Relaxed surfaces of CsDySb2Se5 (Pnma)

Miller indices refer to the conventional cell with roughly a = 12.6 Å, b = 4.1 Å, c = 21.5 Å. A slab's termination, or an adsorbate's site, needn't be the most stable one. Unless it was free, the lattice is the bulk crystal's, which may come from another functional.

A (001) slab (4 Cs, 4 Dy, 8 Sb and 20 Se atoms), relaxed in r2SCAN+rVV10:
36
Lattice="4.1026 0 0 0 12.4659 0 0 0 38.7682" pbc="T T F"
Se 1.026 3.791 8.344
Sb 3.077 2.346 9.304
Se 1.026 0.18 10.504
Cs 1.026 6.209 11.069
Se 3.077 3.422 11.702
Sb 3.077 11.035 11.849
Se 1.026 9.352 12.747
Dy 1.026 1.749 12.779
Se 3.077 0.12 13.937
Se 3.077 6.369 14.162
Dy 1.026 8.036 15.247
Se 1.026 3.121 15.278
Sb 3.077 4.696 16.218
Se 3.077 9.667 16.425
Cs 1.026 0.057 17.122
Se 1.026 6.428 17.569
Sb 3.077 8.372 18.73
Se 3.077 2.627 18.918
Se 1.026 9.839 19.851
Sb 1.026 4.094 20.038
Se 3.077 6.037 21.199
Cs 3.077 12.409 21.646
Se 1.026 2.798 22.344
Sb 1.026 7.77 22.55
Dy 3.077 4.43 23.522
Se 3.077 9.345 23.49
Se 1.026 6.097 24.607
Se 1.026 12.346 24.831
Se 3.077 3.114 26.022
Dy 3.077 10.716 25.989
Sb 1.026 1.431 26.919
Se 1.026 9.044 27.066
Cs 3.077 6.257 27.699
Se 3.077 12.286 28.264
Sb 1.026 10.119 29.464
Se 3.077 8.674 30.424
